Relaxed point defects in NaS4Nb2Cu (P3m1)

Each is one defect in a periodic cell, named by the atoms that it adds and removes. Nearby atoms may have rearranged, and its site needn't be the most stable one. Unless it was free, the lattice is the bulk crystal's, which may come from another functional.

One interstitial Cu atom (Cu10Na9Nb18S36, charge -3), loosely relaxed in r2SCAN:
73
Lattice="10.1898 0 0 5.0949 8.8246 0 0 0 13.7659" pbc="T T T"
Cu 1.622 0.999 1.68
S 3.433 2.089 1.774
S 9.964 2.069 1.827
S 6.677 7.712 1.822
S 10.156 7.874 1.804
S 6.712 2.038 1.909
S 5.025 4.943 1.91
S 8.391 4.941 1.923
S 11.785 4.979 1.853
S 13.469 7.868 1.872
Nb 10.005 0.041 3.438
Nb 6.663 0.052 3.434
Nb 11.73 3.062 3.417
Nb 13.487 5.908 3.432
Nb 10.089 5.994 3.431
Nb 8.533 8.757 3.41
Nb 5.036 3.02 3.483
Nb 8.371 3.005 3.507
Nb 6.686 5.872 3.52
S 3.237 2.004 4.949
S 10.085 2.021 5.05
S 11.752 4.989 5.049
S 4.936 4.957 5.149
S 10.112 7.919 5.137
S 13.437 7.902 5.062
S 6.677 7.956 5.065
S 6.694 2.027 5.172
S 8.428 4.963 5.191
Cu 8.496 0.994 6.437
Cu 10.175 3.894 6.448
Cu 6.664 4.02 6.509
Cu 11.917 6.822 6.452
Cu 8.309 6.978 6.512
Cu 2.568 0.645 6.623
Cu 5.127 0.92 6.561
Cu 4.111 3.301 6.597
Cu 5.78 6.499 6.578
S 1.757 0.962 8.639
S 8.524 0.97 8.63
S 3.445 3.883 8.621
S 10.227 3.911 8.633
S 5.151 6.848 8.635
S 11.918 6.86 8.634
S 5.15 0.963 8.72
S 6.836 3.907 8.687
S 8.535 6.852 8.681
Nb 1.74 2.926 10.172
Nb 5.137 2.938 10.217
Nb 8.533 2.934 10.192
Nb 3.435 5.871 10.155
Nb 6.836 5.872 10.213
Nb 10.234 5.878 10.193
Nb 5.139 8.821 10.168
Nb 8.529 8.818 10.225
Nb 11.942 8.814 10.211
S 3.421 3.931 11.748
S 5.108 6.847 11.742
S 1.712 0.978 11.761
S 5.136 0.981 11.791
S 8.528 0.981 11.759
S 6.825 3.917 11.768
S 10.216 3.919 11.75
S 8.52 6.846 11.777
S 11.93 6.846 11.76
Na 11.885 3.035 13.603
Na 8.529 8.803 13.625
Na 15.194 8.752 13.61
Na 6.791 0.039 13.682
Na 5.11 2.985 13.661
Na 8.433 2.989 13.651
Na 6.771 5.854 13.663
Na 10.159 5.892 13.677
Na 13.577 5.885 13.685

One interstitial Cu atom (Cu10Na9Nb18S36, charge -2, atomic moments summing to 0.8 μB), loosely relaxed in r2SCAN:
73
Lattice="10.1898 0 0 5.0949 8.8246 0 0 0 13.7659" pbc="T T T"
Cu 1.632 1.008 1.705
S 3.45 2.089 1.784
S 9.98 2.083 1.843
S 6.704 7.719 1.832
S 6.727 2.03 1.908
S 5.044 4.935 1.915
S 8.402 4.941 1.936
S 11.802 4.985 1.857
S 10.167 7.866 1.858
S 13.479 7.87 1.885
Nb 10.013 0.044 3.45
Nb 11.737 3.091 3.428
Nb 13.5 5.899 3.437
Nb 8.52 8.757 3.442
Nb 6.696 0.067 3.456
Nb 5.069 3.009 3.49
Nb 8.374 2.996 3.518
Nb 6.696 5.887 3.523
Nb 10.122 5.948 3.457
S 3.249 2.019 4.966
S 10.096 2.028 5.055
S 4.965 4.948 5.148
S 11.784 4.976 5.072
S 10.151 7.881 5.15
S 13.462 7.889 5.072
S 6.668 7.956 5.069
S 6.711 2.022 5.177
S 8.432 4.958 5.18
Cu 8.518 0.973 6.432
Cu 10.208 3.903 6.449
Cu 5.085 0.934 6.515
Cu 6.664 4.011 6.501
Cu 11.941 6.824 6.459
Cu 8.345 7 6.483
Cu 2.481 0.685 6.597
Cu 4.074 3.342 6.594
Cu 5.78 6.511 6.577
S 1.74 0.961 8.64
S 8.512 0.97 8.623
S 3.425 3.888 8.622
S 10.21 3.909 8.633
S 5.134 6.847 8.633
S 11.904 6.853 8.632
S 5.124 0.958 8.683
S 6.828 3.905 8.679
S 8.517 6.853 8.66
Nb 1.724 2.928 10.172
Nb 5.123 2.937 10.201
Nb 8.519 2.932 10.188
Nb 3.425 5.873 10.159
Nb 6.82 5.872 10.202
Nb 10.22 5.876 10.185
Nb 5.124 8.819 10.166
Nb 8.513 8.818 10.214
Nb 11.925 8.815 10.19
S 8.51 0.974 11.749
S 3.411 3.926 11.74
S 10.201 3.917 11.747
S 5.1 6.85 11.74
S 1.701 0.976 11.755
S 5.123 0.975 11.768
S 6.811 3.914 11.756
S 8.508 6.844 11.764
S 11.913 6.848 11.752
Na 5.115 2.973 13.645
Na 8.43 2.984 13.645
Na 11.885 3.038 13.607
Na 8.535 8.801 13.631
Na 15.193 8.761 13.622
Na 6.785 0.036 13.684
Na 6.774 5.851 13.657
Na 10.157 5.895 13.681
Na 13.584 5.884 13.683

One interstitial Nb atom (Cu9Na9Nb19S36, charge +1), relaxed in r2SCAN:
73
Lattice="10.1898 0 0 5.0949 8.8246 0 0 0 13.7659" pbc="T T T"
S 3.37 2.019 1.904
S 10.164 2.016 1.923
S 5.06 4.919 1.899
S 8.495 4.92 1.911
S 11.877 4.922 1.919
S 6.764 7.886 1.868
S 10.205 7.886 1.917
S 13.542 7.873 1.931
S 6.792 1.986 1.962
Nb 3.348 0.047 3.419
Nb 10.162 0.039 3.438
Nb 6.758 5.92 3.417
Nb 10.196 5.903 3.446
Nb 6.792 0.032 3.518
Nb 5.071 2.971 3.487
Nb 8.489 2.962 3.51
Nb 11.855 2.962 3.498
Nb 13.573 5.901 3.482
S 5.081 4.955 5.047
S 8.484 5.015 5.038
S 6.751 7.893 5.023
S 10.103 7.856 5.038
S 10.199 1.931 5.133
S 3.363 2.002 5.071
S 6.752 2.07 5.134
S 11.871 4.949 5.144
S 13.674 7.831 5.115
Cu 10.061 3.868 6.392
Cu 3.431 3.968 6.403
Cu 11.766 6.988 6.417
Cu 5.214 0.698 6.536
Cu 8.398 6.925 6.506
Cu 7.698 0.581 6.561
Cu 7.339 3.851 6.572
Cu 2.686 0.613 6.705
Cu 5.965 6.097 6.78
Nb 5.174 8.748 6.865
S 1.657 1.006 8.621
S 8.484 1 8.598
S 3.37 3.944 8.601
S 6.763 3.942 8.643
S 10.162 3.948 8.596
S 5.04 6.89 8.623
S 11.852 6.878 8.616
S 5.062 1.003 8.661
S 8.464 6.876 8.673
Nb 11.858 2.975 10.15
Nb 3.365 0.016 10.198
Nb 6.783 0.007 10.175
Nb 10.174 0.012 10.188
Nb 5.068 2.974 10.167
Nb 8.488 2.97 10.164
Nb 6.771 5.912 10.198
Nb 10.175 5.9 10.173
Nb 13.549 5.908 10.159
S 1.667 1.013 11.741
S 5.078 1.005 11.735
S 8.47 1.002 11.731
S 3.363 3.94 11.723
S 6.768 3.928 11.739
S 10.17 3.934 11.731
S 5.052 6.875 11.748
S 11.865 6.882 11.741
S 8.469 6.878 11.762
Na 3.388 0.032 13.679
Na 6.775 0.031 13.682
Na 10.156 0.028 13.679
Na 5.071 2.962 13.678
Na 8.468 2.966 13.682
Na 11.864 2.972 13.679
Na 6.769 5.896 13.679
Na 10.177 5.907 13.688
Na 13.556 5.899 13.683

One interstitial Nb atom (Cu9Na9Nb19S36, charge +3, atomic moments summing to 1.7 μB), loosely relaxed in r2SCAN:
73
Lattice="10.1898 0 0 5.0949 8.8246 0 0 0 13.7659" pbc="T T T"
Na 5.084 3.002 0.037
Na 11.892 2.996 0.041
Na 6.748 5.875 0.036
Na 10.233 5.868 0.04
Na 11.928 8.796 0.038
Na 15.249 8.799 0.037
Na 3.391 -0.001 0.252
S 3.388 1.97 2.028
S 6.773 1.953 1.966
S 10.202 1.953 1.976
S 5.08 4.918 2.009
S 8.488 4.924 1.976
S 11.892 4.912 2.017
S 6.783 7.845 2.034
S 10.189 7.839 2.032
S 13.587 7.835 2.013
Nb 6.792 0.004 3.546
Nb 5.093 2.942 3.542
Nb 8.48 2.938 3.483
Nb 3.387 -0.001 3.59
Nb 10.175 0.005 3.557
Nb 11.87 2.942 3.555
Nb 6.787 5.872 3.552
Nb 10.178 5.871 3.558
Nb 13.576 5.882 3.569
S 6.837 1.994 5.136
S 10.122 2.004 5.145
S 8.482 4.831 5.142
S 3.407 2.017 5.195
S 5.106 4.894 5.176
S 11.879 4.898 5.183
S 6.76 7.825 5.208
S 10.231 7.838 5.195
S 13.58 7.869 5.186
Cu 1.658 1.018 6.306
Cu 8.51 6.809 6.326
Cu 5.121 1.001 6.359
Cu 8.483 0.979 6.486
Cu 6.772 3.93 6.486
Cu 3.402 4.014 6.508
Cu 10.204 3.955 6.487
Cu 5.008 6.808 6.487
Cu 11.951 6.823 6.5
S 1.375 1.189 8.478
S 5.417 1.176 8.51
S 8.502 6.499 8.494
Nb 3.392 0.015 8.744
S 8.497 0.993 8.669
S 3.392 3.938 8.682
S 6.802 3.935 8.668
S 10.179 3.928 8.664
S 5.072 6.856 8.665
S 11.895 6.86 8.679
Nb 6.85 0.018 10.204
Nb 10.168 0.012 10.196
Nb 5.14 2.999 10.206
Nb 8.496 2.954 10.219
Nb 11.843 2.988 10.205
Nb 10.204 5.839 10.208
Nb 6.782 5.866 10.201
Nb 13.59 5.895 10.229
Nb 3.407 0.016 11.159
S 8.503 0.978 11.762
S 3.391 3.917 11.776
S 6.794 3.943 11.771
S 10.193 3.931 11.786
S 5.097 6.872 11.778
S 11.877 6.872 11.78
S 1.472 1.122 11.885
S 5.334 1.127 11.889
S 8.494 6.612 11.886
Na 8.489 2.944 13.741
Na 13.581 5.888 13.748

One interstitial Nb atom (Cu9Na9Nb19S36, charge -1, atomic moments summing to 1.6 μB), loosely relaxed in r2SCAN:
73
Lattice="10.1898 0 0 5.0949 8.8246 0 0 0 13.7659" pbc="T T T"
S 3.404 2.032 1.803
S 5.09 4.918 1.837
S 6.782 7.868 1.781
S 10.24 7.856 1.843
S 6.847 1.995 1.868
S 10.197 2.011 1.879
S 8.539 4.917 1.87
S 11.899 4.938 1.876
S 13.601 7.886 1.858
Nb 3.38 0.056 3.305
Nb 6.807 5.91 3.349
Nb 10.205 0.031 3.387
Nb 6.836 0.051 3.421
Nb 5.121 2.937 3.394
Nb 1.714 2.966 3.422
Nb 10.212 5.889 3.438
Nb 13.597 5.928 3.408
Nb 8.512 2.966 3.469
S 3.408 1.987 4.926
S 5.115 4.922 4.939
S 6.825 7.885 4.853
S 10.166 7.905 4.895
S 8.489 4.964 5.041
S 6.82 2.03 5.06
S 10.247 1.973 5.1
S 11.952 4.935 5.104
S 13.656 7.86 5.072
Cu 10.137 3.951 6.382
Cu 3.548 3.861 6.459
Cu 6.828 4.031 6.46
Cu 11.785 6.857 6.461
Cu 7.517 0.461 6.61
Cu 5.346 6.124 6.722
Cu 2.743 1.128 6.809
Nb 5.277 8.799 6.799
Cu 7.578 7.444 6.881
Cu 10.051 8.68 6.894
S 8.501 0.987 8.566
S 10.193 3.95 8.613
S 1.695 1.022 8.705
S 5.068 0.977 8.713
S 3.395 3.947 8.66
S 6.792 3.956 8.651
S 11.879 6.846 8.675
S 5.078 6.882 8.718
S 8.499 6.866 8.73
Nb 10.18 0.026 10.226
Nb 5.104 2.974 10.201
Nb 8.508 2.962 10.166
Nb 11.873 2.984 10.21
Nb 10.206 5.886 10.226
Nb 13.566 5.908 10.231
Nb 11.905 8.816 10.215
Nb 3.389 0.005 10.281
Nb 6.803 5.902 10.254
S 8.486 1.01 11.75
S 1.671 1.016 11.793
S 5.117 1.007 11.783
S 3.399 3.935 11.774
S 6.807 3.914 11.763
S 10.175 3.926 11.766
S 5.082 6.888 11.797
S 8.502 6.859 11.822
S 11.885 6.879 11.798
Na 3.414 0.028 13.677
Na 6.81 0.028 13.684
Na 10.176 0.04 13.68
Na 5.117 2.963 13.674
Na 8.507 2.962 13.683
Na 11.885 2.985 13.682
Na 6.798 5.878 13.683
Na 10.21 5.897 13.696
Na 13.586 5.905 13.693

One interstitial Nb atom (Cu9Na9Nb19S36, charge -3, atomic moments summing to 1.6 μB), loosely relaxed in r2SCAN:
73
Lattice="10.1898 0 0 5.0949 8.8246 0 0 0 13.7659" pbc="T T T"
S 3.371 1.943 1.798
S 10.128 1.937 1.8
S 6.773 1.97 1.821
S 5.096 4.876 1.812
S 8.441 4.883 1.821
S 11.837 4.865 1.773
S 6.736 7.81 1.809
S 10.126 7.835 1.793
S 13.53 7.819 1.807
Nb 11.839 2.891 3.339
Nb 13.539 5.814 3.325
Nb 10.132 5.855 3.347
Nb 11.809 8.823 3.341
Nb 5.06 2.917 3.368
Nb 8.46 2.931 3.398
Nb 6.764 5.87 3.401
Nb 8.411 8.814 3.357
Nb 15.237 8.801 3.351
S 11.838 4.821 4.833
S 3.344 1.944 4.945
S 10.165 1.937 4.945
S 5.074 4.88 4.938
S 13.507 7.791 4.884
S 10.088 7.863 4.87
S 6.782 1.962 4.976
S 8.473 4.905 4.957
S 6.729 7.846 4.973
Cu 5.816 0.508 6.615
Cu 8.453 0.52 6.647
Cu 0.919 0.615 6.574
Cu 5.679 3.242 6.633
Cu 3.565 4.809 6.674
Cu 4.716 7.201 6.657
Cu 12.395 7.094 6.769
Cu 11.229 4.845 6.933
Cu 9.846 6.968 6.881
Nb 3.433 2.019 7.48
S 6.763 3.903 8.632
S 1.559 0.917 8.653
S 5.185 0.92 8.719
S 10.215 3.968 8.676
S 8.542 6.866 8.666
S 8.467 0.963 8.787
S 3.385 4.037 8.752
S 5.068 6.865 8.785
S 11.964 6.917 8.898
Nb 3.386 0.018 10.214
Nb 1.694 2.932 10.231
Nb 8.487 2.969 10.225
Nb 6.811 5.872 10.22
Nb 5.083 2.935 10.254
Nb 10.222 5.907 10.3
Nb 15.265 8.817 10.333
Nb 6.815 0.007 10.388
Nb 13.603 5.918 10.39
S 1.705 0.985 11.811
S 5.037 0.99 11.841
S 3.378 3.879 11.846
S 6.794 3.926 11.783
S 10.179 3.916 11.8
S 8.476 6.871 11.788
S 8.499 1.049 11.871
S 5.16 6.844 11.875
S 11.874 6.865 11.943
Na 6.757 0.026 13.727
Na 5.084 2.935 13.694
Na 11.848 2.914 13.689
Na 8.468 2.966 13.702
Na 3.402 5.849 13.724
Na 6.802 5.858 13.7
Na 10.144 5.866 13.702
Na 8.444 8.804 13.692
Na 15.256 8.814 13.707

One interstitial Nb atom (Cu9Na9Nb19S36, charge +2, atomic moments summing to 2.5 μB), loosely relaxed in r2SCAN:
73
Lattice="10.1898 0 0 5.0949 8.8246 0 0 0 13.7659" pbc="T T T"
S 3.367 2.019 1.926
S 6.78 2.011 1.932
S 10.167 2.014 1.923
S 5.081 4.963 1.908
S 8.494 4.958 1.923
S 11.877 4.955 1.931
S 6.776 7.919 1.929
S 10.176 7.911 1.942
S 13.565 7.9 1.941
Nb 3.365 0.076 3.487
Nb 6.78 0.062 3.496
Nb 10.16 0.065 3.481
Nb 5.071 3.008 3.478
Nb 8.482 2.982 3.482
Nb 11.852 2.982 3.487
Nb 6.771 5.938 3.458
Nb 10.188 5.937 3.478
Nb 13.59 5.928 3.487
S 10.179 2.004 5.113
S 3.363 2.083 5.1
S 6.749 2.07 5.07
S 5.112 4.978 5.051
S 8.492 4.99 5.069
S 11.887 4.951 5.121
S 6.756 7.899 5.09
S 10.159 7.894 5.106
S 13.59 7.862 5.127
Cu 5.079 1.066 6.445
Cu 10.197 3.938 6.41
Cu 3.503 4.087 6.445
Cu 8.337 6.845 6.441
Cu 11.809 6.909 6.436
Cu 2.657 0.563 6.643
Cu 7.512 0.583 6.621
Cu 7.64 3.489 6.622
Nb 10.169 0.022 6.83
Cu 5.917 5.363 7.126
S 5.006 6.88 8.526
S 1.692 1.024 8.58
S 5.064 0.99 8.632
S 8.456 1.006 8.596
S 3.362 3.942 8.617
S 6.761 3.884 8.61
S 10.175 3.952 8.597
S 8.472 6.874 8.612
S 11.843 6.875 8.617
Nb 10.183 0.009 10.144
Nb 6.768 5.91 10.137
Nb 3.366 0.004 10.169
Nb 6.774 0.003 10.17
Nb 5.063 2.953 10.163
Nb 8.499 2.973 10.162
Nb 11.857 2.976 10.152
Nb 10.165 5.899 10.157
Nb 13.548 5.915 10.153
S 1.663 0.997 11.712
S 5.065 0.988 11.727
S 8.486 0.992 11.711
S 3.367 3.944 11.72
S 6.77 3.942 11.71
S 10.17 3.941 11.731
S 5.069 6.882 11.702
S 8.444 6.869 11.721
S 11.858 6.879 11.734
Na 3.372 0.031 13.678
Na 6.776 0.036 13.683
Na 10.168 0.028 13.676
Na 5.074 2.97 13.674
Na 8.467 2.973 13.673
Na 11.866 2.974 13.678
Na 6.772 5.914 13.676
Na 10.167 5.924 13.683
Na 13.564 5.918 13.678

One interstitial Nb atom (Cu9Na9Nb19S36, charge -2, atomic moments summing to 0.8 μB), loosely relaxed in r2SCAN:
73
Lattice="10.1898 0 0 5.0949 8.8246 0 0 0 13.7659" pbc="T T T"
S 3.311 1.916 1.825
S 6.713 1.949 1.828
S 10.083 1.913 1.827
S 5.035 4.848 1.836
S 11.797 4.831 1.814
S 6.694 7.775 1.829
S 10.082 7.794 1.801
S 13.481 7.782 1.821
S 8.396 4.848 1.854
Nb 11.752 8.797 3.343
Nb 4.994 2.889 3.397
Nb 8.4 2.881 3.417
Nb 11.784 2.853 3.387
Nb 6.696 5.831 3.419
Nb 10.091 5.825 3.369
Nb 13.494 5.786 3.361
Nb 8.37 8.777 3.373
Nb 15.185 8.769 3.363
S 11.793 4.786 4.877
S 10.047 7.82 4.86
S 13.444 7.783 4.892
S 3.3 1.907 4.989
S 10.084 1.878 4.994
S 6.676 1.954 4.99
S 5.029 4.815 5.017
S 8.407 4.851 4.995
S 6.676 7.799 4.975
Cu 6.808 3.931 6.428
Cu 1.074 0.534 6.588
Cu 5.914 0.518 6.597
Cu 8.679 0.505 6.637
Cu 3.33 4.859 6.58
Cu 4.783 7.111 6.61
Cu 12.416 7.185 6.791
Cu 11.023 5.002 6.922
Cu 9.81 7.172 6.934
Nb 3.412 1.949 7.494
S 6.808 3.932 8.643
S 1.617 0.93 8.676
S 5.21 0.935 8.681
S 3.409 4.043 8.657
S 10.217 3.96 8.681
S 8.542 6.869 8.689
S 8.487 0.976 8.759
S 5.086 6.852 8.767
S 11.961 6.903 8.876
Nb 3.406 0.018 10.233
Nb 1.716 2.943 10.219
Nb 5.101 2.946 10.204
Nb 8.51 2.966 10.225
Nb 6.815 5.891 10.231
Nb 6.832 0.024 10.35
Nb 10.219 5.9 10.3
Nb 15.271 8.813 10.295
Nb 3.437 5.907 10.356
S 1.705 0.988 11.798
S 5.065 1.011 11.815
S 3.402 3.881 11.81
S 6.796 3.926 11.771
S 10.199 3.915 11.799
S 8.489 6.872 11.801
S 8.513 1.038 11.854
S 5.152 6.853 11.865
S 11.889 6.865 11.908
Na 6.741 0.014 13.72
Na 5.06 2.929 13.698
Na 11.835 2.906 13.693
Na 8.451 2.954 13.705
Na 3.374 5.832 13.721
Na 6.782 5.843 13.709
Na 10.135 5.848 13.707
Na 8.431 8.8 13.693
Na 15.241 8.801 13.717

One interstitial S atom (Cu9Na9Nb18S37, charge +2), relaxed in r2SCAN:
73
Lattice="10.1898 0 0 5.0949 8.8246 0 0 0 13.7659" pbc="T T T"
S 10.168 1.942 1.986
S 3.357 1.958 2.029
S 6.794 1.961 2.027
S 5.077 4.93 2.038
S 8.468 4.893 1.99
S 11.872 4.891 1.986
S 6.736 7.811 2.041
S 10.167 7.805 2.031
S 13.596 7.813 2.036
Nb 5.069 2.926 3.554
Nb 8.469 2.927 3.554
Nb 11.859 2.926 3.55
Nb 6.773 5.86 3.579
Nb 10.165 5.863 3.555
Nb 13.553 5.862 3.572
Nb 8.462 8.806 3.556
Nb 11.861 8.809 3.556
Nb 15.253 8.817 3.576
S 3.375 1.956 5.172
S 6.78 1.962 5.175
S 10.171 1.975 5.168
S 5.071 4.893 5.188
S 8.491 4.888 5.17
S 11.857 4.886 5.166
S 6.772 7.84 5.186
S 10.168 7.833 5.171
S 13.56 7.836 5.187
Cu 1.668 0.985 6.41
Cu 5.083 0.97 6.383
Cu 8.488 0.979 6.407
Cu 3.356 3.912 6.41
Cu 6.787 3.932 6.409
Cu 8.466 6.85 6.409
Cu 11.85 6.839 6.41
Cu 5.078 6.86 6.441
Cu 10.173 3.919 6.456
S 1.637 0.987 8.582
S 5.072 0.968 8.557
S 8.504 0.989 8.582
S 3.338 3.934 8.581
S 6.806 3.933 8.582
S 10.167 3.911 8.628
S 5.07 6.849 8.619
S 8.466 6.81 8.582
S 11.866 6.813 8.582
Nb 5.077 3.003 10.048
Nb 8.421 8.788 10.049
Nb 8.474 2.937 10.132
Nb 11.872 2.939 10.13
Nb 6.782 5.876 10.129
Nb 10.175 5.877 10.132
Nb 13.557 5.873 10.129
Nb 11.926 8.789 10.052
Nb 15.268 8.821 10.128
S 5.072 0.976 11.381
S 1.682 0.962 11.67
S 8.458 0.96 11.674
S 3.383 3.909 11.675
S 6.755 3.907 11.676
S 10.166 3.911 11.712
S 5.071 6.849 11.717
S 8.466 6.865 11.673
S 11.868 6.866 11.677
S 5.048 0.972 13.357
Na 10.157 0.018 13.684
Na 1.726 2.891 13.686
Na 8.407 2.901 13.686
Na 6.814 5.859 13.691
Na 10.177 5.939 13.692
Na 13.539 5.871 13.686
Na 8.047 8.587 13.729
Na 5.06 3.38 13.75
Na 12.247 8.614 13.752

One interstitial S atom (Cu9Na9Nb18S37, charge -2), loosely relaxed in r2SCAN:
73
Lattice="10.1898 0 0 5.0949 8.8246 0 0 0 13.7659" pbc="T T T"
S 8.572 4.932 1.722
S 11.895 4.94 1.741
S 10.244 7.819 1.735
S 3.489 2.016 1.828
S 6.786 2.004 1.807
S 5.127 4.87 1.811
S 10.241 1.906 1.868
S 6.793 7.898 1.862
S 13.704 7.906 1.898
Nb 3.552 0.01 3.298
Nb 6.737 0.025 3.324
Nb 1.78 3.049 3.311
Nb 8.49 3.03 3.304
Nb 3.38 5.812 3.325
Nb 6.893 5.817 3.29
Nb 5.15 2.964 3.445
Nb 10.229 5.89 3.356
Nb 0.078 0.013 3.632
S 7.145 7.678 4.741
S 10.221 2.284 4.768
S 13.376 7.724 4.806
S 8.519 4.897 4.926
S 11.943 4.93 4.943
S 10.26 7.869 4.931
S 3.427 1.968 5.031
S 6.942 1.978 4.996
S 5.19 5.006 4.98
S 0.162 0.002 6.296
Cu 6.844 4.162 6.474
Cu 4.531 0.398 6.629
Cu 8.354 1.117 6.601
Cu 2.643 3.717 6.634
Cu 5.177 6.543 6.64
Cu 2.077 1.208 6.692
Cu 12.565 7.24 6.743
Cu 10.323 3.036 6.79
Cu 7.699 7.413 6.813
S 5.051 0.945 8.7
S 3.341 3.913 8.712
S 6.78 3.926 8.675
S 10.166 3.882 8.742
S 8.435 6.878 8.74
S 11.885 6.865 8.73
S 1.713 1.01 8.849
S 8.425 0.988 8.783
S 5.051 6.805 8.805
Nb 5.074 2.935 10.227
Nb 10.168 5.879 10.235
Nb 3.393 0.003 10.315
Nb 6.759 0.001 10.278
Nb 8.457 2.945 10.275
Nb 11.878 2.957 10.323
Nb 6.77 5.865 10.284
Nb 13.557 5.863 10.293
Nb 15.261 8.824 10.286
S 5.087 0.997 11.833
S 8.463 0.976 11.836
S 3.403 3.91 11.841
S 6.758 3.905 11.813
S 10.152 3.93 11.828
S 8.477 6.844 11.829
S 5.071 6.853 11.844
S 11.857 6.856 11.819
S 1.675 0.974 11.872
Na 10.205 5.892 13.637
Na 0.003 0.001 13.706
Na 3.401 0.016 13.706
Na 6.831 0.006 13.704
Na 1.702 2.934 13.711
Na 5.11 2.95 13.684
Na 8.505 2.919 13.694
Na 3.413 5.913 13.71
Na 6.782 5.898 13.694

One interstitial S atom (Cu9Na9Nb18S37, charge -4), loosely relaxed in r2SCAN:
73
Lattice="10.1898 0 0 5.0949 8.8246 0 0 0 13.7659" pbc="T T T"
S 11.874 4.934 1.723
S 8.512 4.986 1.691
S 10.157 7.853 1.725
S 6.742 2.002 1.801
S 10.186 1.894 1.871
S 3.414 1.98 1.86
S 5.088 4.894 1.85
S 6.714 7.9 1.95
S 13.673 7.889 1.895
Nb 8.455 3.094 3.25
Nb 11.885 3.05 3.336
Nb 6.865 5.806 3.337
Nb 10.199 5.92 3.315
Nb 11.79 8.802 3.291
Nb 5.074 2.971 3.436
Nb 13.504 5.832 3.354
Nb 8.574 8.803 3.384
Nb 10.158 0.026 3.681
S 10.135 2.344 4.802
S 13.283 7.703 4.847
S 6.875 1.967 4.934
S 8.551 4.925 4.911
S 11.846 4.936 4.92
S 7.065 7.655 4.913
S 3.287 1.969 5.017
S 10.24 7.854 4.958
S 5.05 5.001 5.059
S 10.153 0.119 6.313
Cu 1.938 1.191 6.632
Cu 4.186 3.406 6.598
Cu 5.324 6.685 6.616
Cu 5.642 1.186 6.709
Cu 8.15 1.207 6.73
Cu 6.888 3.466 6.707
Cu 9.49 3.467 6.68
Cu 7.866 6.287 6.656
Cu 11.918 7.764 6.697
S 3.447 3.888 8.71
S 10.167 3.893 8.738
S 8.468 6.831 8.717
S 11.892 6.897 8.724
S 1.757 0.993 8.811
S 5.101 0.977 8.817
S 6.781 3.896 8.842
S 5.12 6.804 8.797
S 8.446 1.009 8.876
Nb 1.721 2.954 10.289
Nb 3.407 5.873 10.276
Nb 6.8 5.862 10.332
Nb 10.195 5.874 10.254
Nb 5.117 8.82 10.299
Nb 8.513 8.814 10.314
Nb 5.091 2.928 10.36
Nb 8.49 2.961 10.366
Nb 11.876 8.823 10.359
S 11.897 6.834 11.839
S 1.709 0.985 11.859
S 5.077 0.96 11.918
S 8.513 0.966 11.901
S 3.381 3.935 11.865
S 6.783 3.926 11.928
S 10.221 3.928 11.854
S 5.081 6.86 11.859
S 8.5 6.851 11.851
Na 10.207 5.903 13.648
Na 1.69 2.918 13.736
Na 8.516 2.934 13.732
Na 5.061 2.952 13.74
Na 3.416 5.917 13.733
Na 6.755 5.939 13.737
Na 5.114 8.821 13.739
Na 8.428 8.821 13.748
Na 11.922 8.817 13.74

One interstitial S atom (Cu9Na9Nb18S37, charge -1, atomic moments summing to 0.7 μB), loosely relaxed in r2SCAN:
73
Lattice="10.1898 0 0 5.0949 8.8246 0 0 0 13.7659" pbc="T T T"
S 8.575 4.931 1.731
S 3.493 2.017 1.834
S 6.795 2.004 1.81
S 5.131 4.874 1.812
S 11.904 4.935 1.767
S 10.243 7.83 1.759
S 10.247 1.915 1.882
S 6.799 7.897 1.869
S 13.696 7.9 1.895
Nb 3.533 0.019 3.313
Nb 6.759 0.028 3.329
Nb 1.784 3.026 3.331
Nb 8.492 3.03 3.31
Nb 3.399 5.829 3.331
Nb 6.892 5.817 3.295
Nb 5.159 2.965 3.445
Nb 10.221 5.888 3.368
Nb 0.074 0.008 3.638
S 7.134 7.675 4.75
S 10.215 2.281 4.777
S 13.387 7.727 4.807
S 8.515 4.895 4.934
S 11.949 4.939 4.937
S 10.266 7.872 4.926
S 3.435 1.967 5.023
S 6.939 1.974 4.999
S 5.187 5.003 4.982
S 0.151 0.002 6.283
Cu 6.843 4.188 6.485
Cu 4.546 0.389 6.627
Cu 8.337 1.111 6.607
Cu 2.635 3.733 6.627
Cu 5.17 6.537 6.643
Cu 2.082 1.208 6.69
Cu 10.29 3.026 6.798
Cu 12.593 7.255 6.756
Cu 7.703 7.398 6.814
S 5.048 0.942 8.694
S 3.332 3.911 8.703
S 6.778 3.926 8.675
S 10.164 3.885 8.742
S 8.436 6.873 8.741
S 11.881 6.864 8.726
S 1.706 1.007 8.842
S 8.424 0.987 8.784
S 5.052 6.807 8.802
Nb 5.068 2.936 10.217
Nb 10.17 5.881 10.235
Nb 3.391 0.001 10.311
Nb 8.455 2.945 10.273
Nb 11.875 2.955 10.318
Nb 6.771 5.863 10.282
Nb 13.556 5.862 10.285
Nb 11.852 8.824 10.274
Nb 15.259 8.822 10.283
S 5.083 0.996 11.822
S 8.461 0.976 11.831
S 3.401 3.909 11.831
S 6.754 3.901 11.805
S 10.154 3.931 11.826
S 8.478 6.843 11.826
S 5.07 6.851 11.838
S 11.859 6.856 11.816
S 1.674 0.972 11.864
Na 10.212 5.895 13.642
Na 0.004 0.002 13.698
Na 3.403 0.016 13.697
Na 6.823 0.01 13.694
Na 1.708 2.935 13.702
Na 5.111 2.949 13.676
Na 8.506 2.923 13.685
Na 3.415 5.905 13.698
Na 6.788 5.894 13.685
